Relaxed surfaces of AgVO3 (Cm)

Miller indices refer to the conventional cell with roughly a = 18.0 Å, b = 3.6 Å, c = 8.0 Å, beta = 104.5°. A slab's termination, or an adsorbate's site, needn't be the most stable one. Unless it was free, the lattice is the bulk crystal's, which may come from another functional.

A (010) slab (24 Ag, 72 O and 24 V atoms), relaxed in r2SCAN+rVV10 with the first 40 atoms held:
120
Lattice="7.9422 0 0 3.4737 17.2972 0 0 0 23.452" pbc="T T F"
Ag 0.013 0 10.837
Ag 5.379 1.688 10.837
O 3.046 2.437 10.837
O 8.252 3.465 10.837
V 2.392 3.961 10.837
O 3.692 4.996 10.837
Ag 5.91 5.118 10.837
O 1.314 6.202 10.837
V 3.233 7.245 10.837
O 4.909 7.383 10.837
O 2.74 8.866 10.837
Ag 8.425 9.514 10.837
O 6.147 10.109 10.837
O 3.968 11.614 10.837
V 5.648 11.722 10.837
O 7.512 12.781 10.837
O 5.134 14.033 10.837
V 6.477 15.06 10.837
O 8.529 15.528 10.837
O 5.831 16.584 10.837
O 4.974 0.217 12.615
Ag 2.717 0.865 12.615
O 0.439 1.46 12.615
O 6.202 2.965 12.615
V 7.882 3.073 12.615
O 1.804 4.132 12.615
O 7.369 5.385 12.615
V 8.711 6.412 12.615
O 2.821 6.88 12.615
O 8.065 7.936 12.615
Ag 5.721 8.649 12.615
Ag 3.145 10.337 12.615
O 8.754 11.085 12.615
O 6.018 12.114 12.615
V 8.1 12.61 12.615
O 9.4 13.645 12.615
Ag 3.675 13.767 12.615
O 7.022 14.851 12.615
V 8.941 15.894 12.615
O 10.617 16.032 12.615
O 5.736 13.65 6.511
O 3.278 5.424 6.635
O 6.439 10.581 6.664
O 2.833 2.876 6.81
O 2.269 8.518 6.762
O 6.141 16.195 6.84
Ag 8.317 9.563 7.017
O 8.256 3.64 7.199
O 8.637 15.343 7.241
V 1.985 4.238 7.258
V 3.045 7.16 7.315
V 5.793 11.976 7.289
V 6.947 14.788 7.251
O 9.056 6.157 7.377
O 4.685 7.553 7.431
O 7.778 12.839 7.421
O 4.148 11.707 7.542
Ag 4.628 2.643 7.812
Ag 4.294 16.158 7.798
Ag 5.436 5.406 7.895
Ag 2.732 0.792 8.911
Ag 5.696 8.868 8.907
Ag 3.171 10.184 8.873
O 4.825 0.105 8.977
O 0.678 1.572 8.961
O 6.287 2.785 9.037
V 7.952 3.098 8.978
O 1.919 4.151 9.012
V 8.586 6.461 9.032
Ag 3.687 13.49 9.027
O 6.924 14.85 9.011
V 8.949 15.845 9.001
O 7.321 5.281 9.118
O 2.698 6.963 9.065
O 7.88 7.957 9.065
O 8.943 11.017 9.094
O 6.173 12.04 9.076
V 8.248 12.536 9.067
O 10.612 16.14 9.079
O 9.447 13.72 9.236
O 3.739 5.072 14.216
O 5.087 13.93 14.334
O 3.235 2.369 14.358
O 8.408 3.391 14.376
V 2.54 3.888 14.385
Ag 5.922 4.841 14.424
O 9.158 6.202 14.441
O 4.904 7.491 14.373
O 4.053 11.434 14.415
O 7.627 12.8 14.44
V 6.352 15.11 14.42
O 8.406 15.611 14.387
O 5.646 16.605 14.387
Ag 7.93 0.219 14.545
V 3.241 7.196 14.451
O 2.591 8.754 14.475
Ag 8.44 9.441 14.541
O 6.386 10.22 14.491
V 5.718 11.746 14.474
Ag 5.405 1.535 14.579
Ag 2.394 11.292 15.64
Ag 3.201 14.055 15.557
Ag 6.528 7.509 15.654
O 6.382 3.058 15.91
O 2.07 4.191 16.031
O 10.392 16.202 16.021
O 6.822 14.806 16.075
V 8.753 15.809 16.137
V 8.027 3.328 16.163
V 1.239 6.14 16.201
O 2.929 6.694 16.211
V 7.693 12.886 16.194
O 6.022 12.289 16.253
Ag 2.609 0.914 16.435
O 8.375 7.546 16.612
O 8.541 11.525 16.642
O 7.977 17.166 16.69
O 0.731 1.932 16.788
O 8.986 14.072 16.817
O 7.97 5.002 16.941

A (311) slab (16 Ag, 48 O and 16 V atoms), relaxed in r2SCAN+rVV10 with the first 34 atoms held:
80
Lattice="8.7023 0 0 0.1415 10.4036 0 0 0 25.2384" pbc="T T F"
Ag 2.627 9.707 10.684
O 4.156 5.203 10.84
O 7.263 6.325 10.919
O 2.167 6.949 10.936
V 5.77 0.645 11.005
V 0.043 1.68 10.957
Ag 3.041 3.184 11.233
Ag 6.236 4.191 11.283
Ag 0.689 5.172 11.296
V 6.666 7.74 11.544
O 1.573 1.414 11.603
O 5.18 2.059 11.633
V 3.701 6.657 11.567
O 8.295 3.139 11.69
O 7.643 0.568 11.963
O 5.682 9.848 12.423
O 7.852 8.306 12.561
O 3.232 8.695 12.677
O 5.402 7.114 12.789
O 3.311 5.997 13.26
Ag 1.174 7.903 13.383
O 2.702 3.399 13.538
O 5.809 4.52 13.618
O 0.714 5.145 13.634
V 4.457 9.244 13.704
V 7.433 10.28 13.655
Ag 1.587 1.38 13.932
Ag 4.782 2.386 13.982
Ag 7.938 3.368 13.994
V 5.212 5.936 14.243
O 3.727 0.254 14.332
V 2.247 4.853 14.266
O 0.26 10.013 14.301
O 6.842 1.335 14.389
O 2.069 3.444 7.188
O 7.847 3.034 7.323
O 7.594 0.168 7.486
O 5.34 1.769 7.467
Ag 3.825 0.185 7.81
V 6.903 1.659 7.94
Ag 3.647 4.623 7.908
O 3.314 8.393 8.02
O 5.989 8.679 7.994
V 0.698 3.508 8.125
O 5.093 6.113 8.069
O 8.57 7.885 8.355
Ag 7.163 5.763 8.573
Ag 1.86 6.868 8.574
V 4.787 7.746 8.593
O 0.527 5.03 8.893
V 8.03 9.331 8.886
O 0.837 2.352 9.36
O 6.958 1.54 9.709
O 0.601 10.109 9.678
O 4.525 0.17 10.027
O 6.962 9.088 10.283
O 4.793 7.723 10.433
O 6.313 9.245 14.756
O 4.147 7.904 14.915
O 6.398 6.392 15.262
O 3.989 5.004 15.474
O 1.902 6.86 15.532
Ag 8.45 6.809 15.731
O 1.407 4.21 15.848
O 1.713 1.519 16.308
V 3.186 7.65 16.421
V 6.303 9.221 16.609
Ag 3.772 0.866 16.706
Ag 0.552 10.169 16.722
O 2.554 9.049 16.945
O 5.809 0.441 17.14
V 1.517 3.043 17.092
O 7.8 8.67 17.147
O 5.111 8.241 17.172
Ag 7.191 2.009 17.302
V 4.043 4.832 17.262
O 5.551 4.561 17.695
O 3.435 6.378 17.75
O 3.035 3.506 17.917
O 0.149 3.086 18.011

A (311) slab (24 Ag, 72 O and 24 V atoms), relaxed in r2SCAN+rVV10 with the first 44 atoms held:
120
Lattice="8.7023 0 0 0.1415 10.4036 0 0 0 30.6355" pbc="T T F"
O 5.682 9.848 12.423
O 7.852 8.306 12.561
O 3.232 8.695 12.677
O 5.402 7.114 12.789
O 3.311 5.997 13.26
Ag 1.174 7.903 13.383
O 2.702 3.399 13.538
O 5.809 4.52 13.618
O 0.714 5.145 13.634
V 4.457 9.244 13.704
V 7.433 10.28 13.655
Ag 1.587 1.38 13.932
Ag 4.782 2.386 13.982
Ag 7.938 3.368 13.994
V 5.212 5.936 14.243
O 3.727 0.254 14.332
V 2.247 4.853 14.266
O 0.26 10.013 14.301
O 6.842 1.335 14.389
O 6.331 9.167 14.662
O 4.228 8.044 15.122
O 6.398 6.501 15.26
O 1.778 6.891 15.376
O 3.948 5.31 15.487
O 1.858 4.193 15.958
Ag 8.422 6.099 16.081
O 1.249 1.594 16.237
O 4.355 2.716 16.317
O 7.962 3.34 16.333
V 3.004 7.44 16.403
V 5.979 8.475 16.354
Ag 0.275 9.979 16.63
Ag 3.328 0.582 16.68
Ag 6.484 1.564 16.693
V 3.759 4.132 16.941
V 0.794 3.049 16.964
O 7.509 8.209 17
O 2.414 8.854 17.03
O 5.529 9.934 17.087
O 4.877 7.363 17.36
O 2.774 6.24 17.821
O 4.944 4.697 17.958
O 0.325 5.087 18.074
O 2.494 3.505 18.186
O 1.93 3.461 7.1
O 5.195 1.744 7.429
O 7.735 3.003 7.363
O 7.476 0.139 7.459
Ag 3.551 4.581 7.8
Ag 3.721 0.14 7.882
V 6.756 1.635 7.922
O 5.012 6.047 8.025
O 5.903 8.631 8.023
V 0.619 3.456 8.12
O 3.217 8.338 8.071
O 8.5 7.933 8.405
Ag 7.064 5.688 8.601
Ag 1.751 6.802 8.576
V 4.706 7.668 8.586
O 0.436 4.98 8.893
V 7.92 9.375 8.879
O 0.885 2.282 9.315
O 6.785 1.502 9.664
O 0.488 10.182 9.694
O 4.29 0.231 10.136
O 6.843 9.18 10.292
O 4.768 7.619 10.41
Ag 2.39 9.475 10.701
O 4.17 5.007 10.887
O 7.256 6.413 10.883
O 2.214 6.812 10.944
V 5.633 0.63 10.998
V 0.114 1.586 10.957
Ag 2.998 3.122 11.18
Ag 6.297 4.158 11.183
Ag 0.628 5.205 11.311
O 8.327 3.119 11.52
V 3.748 6.5 11.546
V 6.646 7.803 11.544
O 1.604 1.351 11.68
O 5.205 2.071 11.729
O 7.696 0.597 11.951
O 0.377 2.378 18.654
O 2.866 0.874 18.931
O 6.476 1.782 18.894
Ag 6.98 4.406 18.94
O 8.509 10.275 19.037
V 1.559 5.585 19.112
V 4.48 6.816 19.085
Ag 7.572 8.163 19.294
Ag 1.907 9.225 19.531
Ag 5.21 10.28 19.487
V 2.348 2.308 19.638
V 7.914 1.394 19.659
O 6.014 6.527 19.67
O 0.962 6.989 19.745
O 4.069 8.32 19.753
O 3.414 5.728 20.182
O 1.298 4.217 20.308
O 3.573 2.692 20.634
O 1.098 1.372 20.885
O 7.772 3.162 20.962
O 6.908 0.638 21.154
Ag 5.586 3.25 21.266
O 7.688 8.342 21.635
V 0.37 4.01 21.844
V 3.426 5.675 22.022
Ag 6.416 6.596 22.111
Ag 1.062 7.762 22.078
Ag 3.878 9.355 22.224
O 8.385 5.389 22.325
V 7.3 9.858 22.381
O 2.234 4.653 22.546
O 4.942 5.126 22.533
O 3.084 7.275 22.547
V 1.12 1.182 22.639
O 2.623 0.738 23.065
O 8.647 0 23.241
O 0.649 2.754 23.18
O 5.92 9.722 23.234

A (010) slab (36 Ag, 108 O and 36 V atoms), relaxed in r2SCAN+rVV10 with the first 60 atoms held:
180
Lattice="7.9422 0 0 3.4737 17.2972 0 0 0 28.7872" pbc="T T F"
O 4.974 0.217 12.615
Ag 2.717 0.865 12.615
O 0.439 1.46 12.615
O 6.202 2.965 12.615
V 7.882 3.073 12.615
O 1.804 4.132 12.615
O 7.369 5.385 12.615
V 8.711 6.412 12.615
O 2.821 6.88 12.615
O 8.065 7.936 12.615
Ag 5.721 8.649 12.615
Ag 3.145 10.337 12.615
O 8.754 11.085 12.615
O 6.018 12.114 12.615
V 8.1 12.61 12.615
O 9.4 13.645 12.615
Ag 3.675 13.767 12.615
O 7.022 14.851 12.615
V 8.941 15.894 12.615
O 10.617 16.032 12.615
Ag 0.013 0 14.394
Ag 5.379 1.688 14.394
O 3.046 2.437 14.394
O 8.252 3.465 14.394
V 2.392 3.961 14.394
O 3.692 4.996 14.394
Ag 5.91 5.118 14.394
O 1.314 6.202 14.394
V 3.233 7.245 14.394
O 4.909 7.383 14.394
O 2.74 8.866 14.394
Ag 8.425 9.514 14.394
O 6.147 10.109 14.394
O 3.968 11.614 14.394
V 5.648 11.722 14.394
O 7.512 12.781 14.394
O 5.134 14.033 14.394
V 6.477 15.06 14.394
O 8.529 15.528 14.394
O 5.831 16.584 14.394
O 4.974 0.217 16.172
Ag 2.717 0.865 16.172
O 0.439 1.46 16.172
O 6.202 2.965 16.172
V 7.882 3.073 16.172
O 1.804 4.132 16.172
O 7.369 5.385 16.172
V 8.711 6.412 16.172
O 2.821 6.88 16.172
O 8.065 7.936 16.172
Ag 5.721 8.649 16.172
Ag 3.145 10.337 16.172
O 8.754 11.085 16.172
O 6.018 12.114 16.172
V 8.1 12.61 16.172
O 9.4 13.645 16.172
Ag 3.675 13.767 16.172
O 7.022 14.851 16.172
V 8.941 15.894 16.172
O 10.617 16.032 16.172
O 5.733 13.665 6.516
O 6.43 10.61 6.618
O 3.278 5.445 6.697
O 2.835 2.896 6.798
O 2.219 8.527 6.751
O 6.113 16.212 6.849
Ag 8.282 9.573 6.994
O 8.248 3.644 7.224
O 8.615 15.357 7.25
V 1.996 4.247 7.287
V 3.002 7.191 7.346
V 5.817 11.992 7.297
V 6.919 14.808 7.268
O 9.026 6.145 7.402
O 7.774 12.857 7.429
O 4.638 7.594 7.451
O 4.171 11.744 7.572
Ag 4.628 2.664 7.823
Ag 4.262 16.138 7.812
Ag 5.386 5.447 7.996
Ag 2.715 0.79 8.874
O 0.678 1.56 8.925
Ag 5.676 8.88 8.908
Ag 3.179 10.203 8.855
O 4.79 0.115 8.952
V 7.94 3.089 8.96
O 1.947 4.137 9.027
V 8.538 6.456 9.05
O 6.881 14.859 9.023
V 8.932 15.854 8.998
O 6.281 2.763 9.073
O 2.635 7.035 9.088
O 7.825 7.947 9.06
O 8.976 11.053 9.088
O 6.232 11.986 9.085
V 8.247 12.552 9.076
Ag 3.667 13.476 9.07
O 10.587 16.174 9.106
O 7.278 5.271 9.171
O 9.426 13.764 9.248
Ag 0.031 0.107 10.81
Ag 5.386 1.551 10.807
O 8.32 3.435 10.802
O 3.664 5.024 10.802
O 1.281 6.206 10.845
O 4.849 7.393 10.8
Ag 8.44 9.504 10.791
O 4.045 11.597 10.809
V 5.715 11.67 10.849
O 5.119 14.039 10.819
O 8.465 15.569 10.825
O 3.097 2.448 10.866
V 2.396 3.944 10.879
V 3.186 7.302 10.866
O 2.738 8.933 10.859
O 6.18 10.041 10.858
O 7.513 12.794 10.866
V 6.455 15.067 10.873
O 5.796 16.586 10.875
Ag 5.847 5.128 10.982
Ag 5.847 5.128 17.805
O 3.097 2.448 17.921
V 2.396 3.944 17.908
O 1.281 6.206 17.942
V 3.186 7.302 17.921
O 2.738 8.933 17.929
O 6.18 10.041 17.929
V 5.715 11.67 17.938
O 7.513 12.794 17.921
V 6.455 15.067 17.915
O 5.796 16.586 17.912
Ag 0.031 0.107 17.977
Ag 5.386 1.551 17.98
O 8.32 3.435 17.985
O 3.664 5.024 17.985
O 4.849 7.393 17.987
Ag 8.44 9.504 17.996
O 4.045 11.597 17.978
O 5.119 14.039 17.968
O 8.465 15.569 17.962
O 9.426 13.764 19.539
O 7.278 5.271 19.616
O 6.281 2.763 19.714
V 8.538 6.456 19.737
O 2.635 7.035 19.699
O 7.825 7.947 19.727
O 8.976 11.053 19.7
O 6.232 11.986 19.703
V 8.247 12.552 19.711
Ag 3.667 13.476 19.717
O 10.587 16.174 19.681
O 4.79 0.115 19.835
V 7.94 3.089 19.827
O 1.947 4.137 19.76
O 6.881 14.859 19.764
V 8.932 15.854 19.789
Ag 2.715 0.79 19.913
O 0.678 1.56 19.862
Ag 5.676 8.88 19.879
Ag 3.179 10.203 19.932
Ag 5.386 5.447 20.791
Ag 4.628 2.664 20.964
Ag 4.262 16.138 20.975
O 4.171 11.744 21.215
O 4.638 7.594 21.336
O 9.026 6.145 21.385
V 3.002 7.191 21.441
O 7.774 12.857 21.358
V 1.996 4.247 21.5
V 5.817 11.992 21.491
V 6.919 14.808 21.52
O 8.615 15.357 21.537
O 8.248 3.644 21.564
Ag 8.282 9.573 21.793
O 6.113 16.212 21.938
O 2.835 2.896 21.989
O 2.219 8.527 22.036
O 3.278 5.445 22.091
O 6.43 10.61 22.169
O 5.733 13.665 22.272
